Relaxed structures: Fm-3m SrO(100) on Pm-3m KMgF3(100)

5 cells of SrO(100) on 4 of KMgF3(100), with [031] along [010]; the film is strained by −3.0% and −3.0% in the plane and +1.8% along its normal. The learned potential PET-MAD placed the film on the substrate, for up to three pairs of terminations. DFT then relaxed up to 6 Å on each side of the interface, with the rest of the substrate held and the rest of the film rigid, and the same atoms of each slab alone.

The interface (60 F, 20 K, 20 Mg, 35 O and 35 Sr atoms), relaxed in r2SCAN+rVV10:
170
Lattice="7.9 0 0 0 7.9 0 0 0 50.4" pbc="T T F"
F 1.971 1.975 7.169
F 5.921 1.975 7.169
K 3.949 3.949 7.244
K 7.899 3.949 7.244
F 1.971 5.925 7.169
F 5.921 5.925 7.169
K 3.949 7.899 7.244
K 7.899 7.899 7.244
Mg 1.972 1.975 9.149
Mg 5.922 1.975 9.149
Mg 1.972 5.925 9.149
Mg 5.922 5.925 9.149
F 1.974 0 9.165
F 5.924 0 9.165
F 3.948 1.975 9.164
F 7.898 1.975 9.164
F 1.974 3.95 9.165
F 5.924 3.95 9.165
F 3.948 5.925 9.164
F 7.898 5.925 9.164
F 1.973 1.975 11.141
F 5.923 1.975 11.141
F 1.973 5.925 11.141
F 5.923 5.925 11.141
K 3.947 3.946 11.153
K 7.897 3.946 11.153
K 3.947 7.896 11.153
K 7.897 7.896 11.153
F 1.975 0 13.127
F 5.925 0 13.127
F 0 1.975 13.127
Mg 1.975 1.975 13.127
F 3.95 1.975 13.127
Mg 5.925 1.975 13.127
F 1.975 3.95 13.127
F 5.925 3.95 13.127
F 0 5.925 13.127
Mg 1.975 5.925 13.127
F 3.95 5.925 13.127
Mg 5.925 5.925 13.127
K 0 0 15.102
K 3.95 0 15.102
F 1.975 1.975 15.102
F 5.925 1.975 15.102
K 0 3.95 15.102
K 3.95 3.95 15.102
F 1.975 5.925 15.102
F 5.925 5.925 15.102
F 1.975 0 17.077
F 5.925 0 17.077
F 0 1.975 17.077
Mg 1.975 1.975 17.077
F 3.95 1.975 17.077
Mg 5.925 1.975 17.077
F 1.975 3.95 17.077
F 5.925 3.95 17.077
F 0 5.925 17.077
Mg 1.975 5.925 17.077
F 3.95 5.925 17.077
Mg 5.925 5.925 17.077
K 0 0 19.052
K 3.95 0 19.052
F 1.975 1.975 19.052
F 5.925 1.975 19.052
K 0 3.95 19.052
K 3.95 3.95 19.052
F 1.975 5.925 19.052
F 5.925 5.925 19.052
Mg 1.945 1.96 21.029
F 3.927 1.972 21.047
Mg 5.911 2 21.034
F 7.875 1.97 21.013
F 1.977 3.928 21.028
F 5.919 3.973 21.023
F 0.018 5.924 21.035
F 1.972 7.873 21.048
F 5.924 0.016 21.057
Mg 1.985 5.895 21.054
F 3.967 5.922 21.057
Mg 5.949 5.936 21.055
F 1.811 1.904 22.999
F 5.863 2.132 23.012
K 3.95 3.979 23.001
K 3.944 7.871 22.965
K 7.897 7.859 23.006
K 7.887 3.975 23.118
F 2.026 5.775 23.062
F 6.064 5.976 23.062
F 5.817 0.218 24.887
Mg 1.77 1.728 24.935
F 3.734 1.866 24.89
F 4.136 6.038 24.902
F 2.064 7.711 24.928
Mg 5.659 2.15 24.96
F 7.716 1.948 25.098
F 1.951 3.728 25.087
F 5.864 4.091 25.121
Mg 2.225 5.705 25.111
F 0.165 5.924 25.123
Mg 6.094 6.2 25.116
Sr 3.838 7.858 26.947
O 2.814 5.556 27.233
O 6.116 6.797 27.232
O 4.816 2.192 27.436
O 1.574 0.886 27.483
Sr 7.126 1.477 27.549
Sr 2.243 3.201 27.583
Sr 5.375 4.528 27.557
Sr 0.55 6.255 27.598
O 7.772 3.86 27.816
Sr 1.518 0.72 30.092
O 7.011 1.433 30.103
Sr 4.633 2.226 30.081
O 2.292 3.112 30.113
O 5.354 4.641 30.103
Sr 3.02 5.494 30.113
O 0.646 6.268 30.123
Sr 6.152 7.006 30.108
Sr 7.766 3.851 30.187
O 3.841 7.798 30.194
O 1.457 0.7 32.731
Sr 6.987 1.49 32.731
O 4.617 2.28 32.731
Sr 2.247 3.07 32.731
O 7.777 3.86 32.731
Sr 5.407 4.65 32.731
O 3.037 5.44 32.731
Sr 0.667 6.23 32.731
O 6.197 7.02 32.731
Sr 3.827 7.81 32.731
Sr 1.457 0.7 35.351
O 6.987 1.49 35.351
Sr 4.617 2.28 35.351
O 2.247 3.07 35.351
Sr 7.777 3.86 35.351
O 5.407 4.65 35.351
Sr 3.037 5.44 35.351
O 0.667 6.23 35.351
Sr 6.197 7.02 35.351
O 3.827 7.81 35.351
O 1.457 0.7 37.972
Sr 6.987 1.49 37.972
O 4.617 2.28 37.972
Sr 2.247 3.07 37.972
O 7.777 3.86 37.972
Sr 5.407 4.65 37.972
O 3.037 5.44 37.972
Sr 0.667 6.23 37.972
O 6.197 7.02 37.972
Sr 3.827 7.81 37.972
Sr 1.456 0.7 40.592
O 6.986 1.49 40.585
Sr 4.616 2.28 40.592
O 2.246 3.071 40.585
Sr 7.776 3.86 40.592
O 5.406 4.65 40.585
Sr 3.036 5.44 40.592
O 0.666 6.23 40.585
Sr 6.196 7.02 40.592
O 3.826 7.81 40.585
O 1.456 0.696 43.107
O 4.616 2.276 43.107
O 7.776 3.856 43.107
O 3.036 5.436 43.107
O 6.196 7.016 43.107
Sr 6.986 1.488 43.195
Sr 2.246 3.068 43.195
Sr 5.406 4.648 43.195
Sr 0.666 6.228 43.195
Sr 3.826 7.808 43.195

The strained slab of Fm-3m SrO(100) alone (35 O and 35 Sr atoms), relaxed in r2SCAN+rVV10:
70
Lattice="7.9 0 0 0 7.9 0 0 0 28.8" pbc="T T F"
O 1.43 0.683 6.646
Sr 6.959 1.473 6.578
O 4.59 2.262 6.646
Sr 2.219 3.053 6.578
O 7.75 3.842 6.646
Sr 5.379 4.633 6.578
O 3.01 5.422 6.646
Sr 0.639 6.213 6.579
O 6.169 7.002 6.646
Sr 3.799 7.793 6.578
O 6.959 1.474 9.143
O 2.22 3.054 9.143
O 5.38 4.633 9.143
O 0.639 6.213 9.143
O 3.799 7.793 9.143
Sr 1.429 0.684 9.171
Sr 4.589 2.264 9.171
Sr 7.749 3.843 9.171
Sr 3.01 5.423 9.171
Sr 6.169 7.004 9.171
O 1.43 0.684 11.78
Sr 6.96 1.474 11.78
O 4.59 2.264 11.78
Sr 2.22 3.054 11.78
O 7.75 3.844 11.78
Sr 5.38 4.634 11.78
O 3.01 5.424 11.78
Sr 0.64 6.214 11.78
O 6.17 7.004 11.78
Sr 3.8 7.794 11.78
Sr 1.43 0.684 14.4
O 6.96 1.474 14.4
Sr 4.59 2.264 14.4
O 2.22 3.054 14.4
Sr 7.75 3.844 14.4
O 5.38 4.634 14.4
Sr 3.01 5.424 14.4
O 0.64 6.214 14.4
Sr 6.17 7.004 14.4
O 3.8 7.794 14.4
O 1.43 0.684 17.021
Sr 6.96 1.474 17.021
O 4.59 2.264 17.021
Sr 2.22 3.054 17.021
O 7.75 3.844 17.021
Sr 5.38 4.634 17.021
O 3.01 5.424 17.021
Sr 0.64 6.214 17.021
O 6.17 7.004 17.021
Sr 3.8 7.794 17.021
Sr 1.429 0.684 19.641
O 6.959 1.474 19.634
Sr 4.589 2.264 19.641
O 2.219 3.055 19.634
Sr 7.749 3.844 19.641
O 5.379 4.634 19.634
Sr 3.009 5.424 19.641
O 0.639 6.214 19.634
Sr 6.169 7.004 19.641
O 3.799 7.794 19.634
O 1.429 0.68 22.157
Sr 6.959 1.472 22.245
O 4.589 2.26 22.157
Sr 2.219 3.052 22.245
O 7.749 3.84 22.157
Sr 5.379 4.632 22.245
O 3.009 5.42 22.157
Sr 0.639 6.212 22.245
O 6.169 7 22.157
Sr 3.799 7.792 22.245

The interface (60 F, 20 K, 20 Mg, 35 O and 35 Sr atoms), relaxed in r2SCAN+rVV10:
170
Lattice="7.9 0 0 0 7.9 0 0 0 50.4" pbc="T T F"
F 1.966 0 7.014
F 5.916 0 7.014
F 3.947 1.976 7.014
F 7.897 1.976 7.014
F 1.966 3.95 7.014
F 5.916 3.95 7.014
F 3.947 5.926 7.014
F 7.897 5.926 7.014
Mg 1.971 1.976 7.123
Mg 5.921 1.976 7.123
Mg 1.971 5.926 7.123
Mg 5.921 5.926 7.123
K 3.947 3.949 9.008
K 7.897 3.949 9.008
K 3.947 7.899 9.008
K 7.897 7.899 9.008
F 1.974 1.975 9.062
F 5.924 1.975 9.062
F 1.974 5.925 9.062
F 5.924 5.925 9.062
F 1.971 0.001 11.036
F 5.921 0.001 11.036
Mg 1.976 1.976 11.043
F 3.948 1.975 11.035
Mg 5.926 1.976 11.043
F 7.898 1.975 11.035
F 1.971 3.95 11.036
F 5.921 3.95 11.036
Mg 1.976 5.926 11.043
F 3.948 5.925 11.035
Mg 5.926 5.926 11.043
F 7.898 5.925 11.035
K 0 0 13.024
K 3.95 0 13.024
F 1.975 1.975 13.024
F 5.925 1.975 13.024
K 0 3.95 13.024
K 3.95 3.95 13.024
F 1.975 5.925 13.024
F 5.925 5.925 13.024
F 1.975 0 14.999
F 5.925 0 14.999
F 0 1.975 14.999
Mg 1.975 1.975 14.999
F 3.95 1.975 14.999
Mg 5.925 1.975 14.999
F 1.975 3.95 14.999
F 5.925 3.95 14.999
F 0 5.925 14.999
Mg 1.975 5.925 14.999
F 3.95 5.925 14.999
Mg 5.925 5.925 14.999
K 0 0 16.974
K 3.95 0 16.974
F 1.975 1.975 16.974
F 5.925 1.975 16.974
K 0 3.95 16.974
K 3.95 3.95 16.974
F 1.975 5.925 16.974
F 5.925 5.925 16.974
F 1.975 0 18.949
F 5.925 0 18.949
F 0 1.975 18.949
Mg 1.975 1.975 18.949
F 3.95 1.975 18.949
Mg 5.925 1.975 18.949
F 1.975 3.95 18.949
F 5.925 3.95 18.949
F 0 5.925 18.949
Mg 1.975 5.925 18.949
F 3.95 5.925 18.949
Mg 5.925 5.925 18.949
K 0.003 -0.001 20.92
K 3.952 -0.001 20.921
F 1.954 1.973 20.935
F 5.923 1.998 20.935
K 0.001 3.951 20.92
K 3.95 3.951 20.919
F 1.978 5.903 20.935
F 5.947 5.927 20.934
F 5.936 0.026 22.874
Mg 1.961 1.945 22.934
F 3.926 1.985 22.878
Mg 5.896 1.992 22.932
F 7.878 1.983 22.931
F 1.966 3.926 22.932
F 5.933 3.974 22.93
F 0.025 5.918 22.928
Mg 2.007 5.911 22.934
F 3.976 5.916 22.875
Mg 5.941 5.956 22.932
F 1.967 7.877 22.877
K 0 0.006 24.796
K 3.961 0.001 24.838
K 3.94 3.944 24.798
K 7.892 3.95 24.759
F 1.93 1.825 24.915
F 5.781 2.026 24.911
F 2.131 5.879 24.91
F 5.979 6.077 24.907
O 3.994 0.03 27.674
Sr 1.649 0.896 27.662
Sr 4.861 2.376 27.674
Sr 3.135 5.586 27.675
Sr 6.34 7.07 27.687
O 7.206 1.591 27.807
O 2.445 3.24 27.803
O 5.557 4.722 27.816
O 0.788 6.379 27.814
Sr 0.05 3.986 27.915
Sr 3.995 0.033 30.292
O 1.644 0.841 30.296
Sr 7.162 1.583 30.328
O 4.805 2.384 30.294
Sr 2.45 3.195 30.327
O 0.049 3.984 30.333
Sr 5.547 4.768 30.33
O 3.191 5.579 30.293
Sr 0.836 6.386 30.33
O 6.349 7.127 30.292
O 3.998 0.033 32.933
Sr 1.628 0.823 32.933
O 7.158 1.613 32.933
Sr 4.788 2.403 32.933
O 2.418 3.193 32.933
Sr 0.048 3.983 32.933
O 5.578 4.773 32.933
Sr 3.208 5.563 32.933
O 0.838 6.353 32.933
Sr 6.368 7.143 32.933
Sr 3.998 0.033 35.554
O 1.628 0.823 35.554
Sr 7.158 1.613 35.554
O 4.788 2.403 35.554
Sr 2.418 3.193 35.554
O 0.048 3.983 35.554
Sr 5.578 4.773 35.554
O 3.208 5.563 35.554
Sr 0.838 6.353 35.554
O 6.368 7.143 35.554
O 3.998 0.033 38.174
Sr 1.628 0.823 38.174
O 7.158 1.613 38.174
Sr 4.788 2.403 38.174
O 2.418 3.193 38.174
Sr 0.048 3.983 38.174
O 5.578 4.773 38.174
Sr 3.208 5.563 38.174
O 0.838 6.353 38.174
Sr 6.368 7.143 38.174
Sr 3.997 0.033 40.794
O 1.627 0.823 40.787
Sr 7.157 1.613 40.794
O 4.787 2.403 40.787
Sr 2.417 3.193 40.794
O 0.047 3.983 40.787
Sr 5.577 4.773 40.794
O 3.207 5.563 40.787
Sr 0.837 6.353 40.794
O 6.367 7.143 40.787
O 3.997 0.029 43.31
O 7.157 1.609 43.31
O 2.417 3.189 43.31
O 5.577 4.769 43.31
O 0.837 6.349 43.31
Sr 1.627 0.82 43.398
Sr 4.787 2.4 43.398
Sr 0.047 3.98 43.398
Sr 3.207 5.56 43.398
Sr 6.367 7.14 43.398
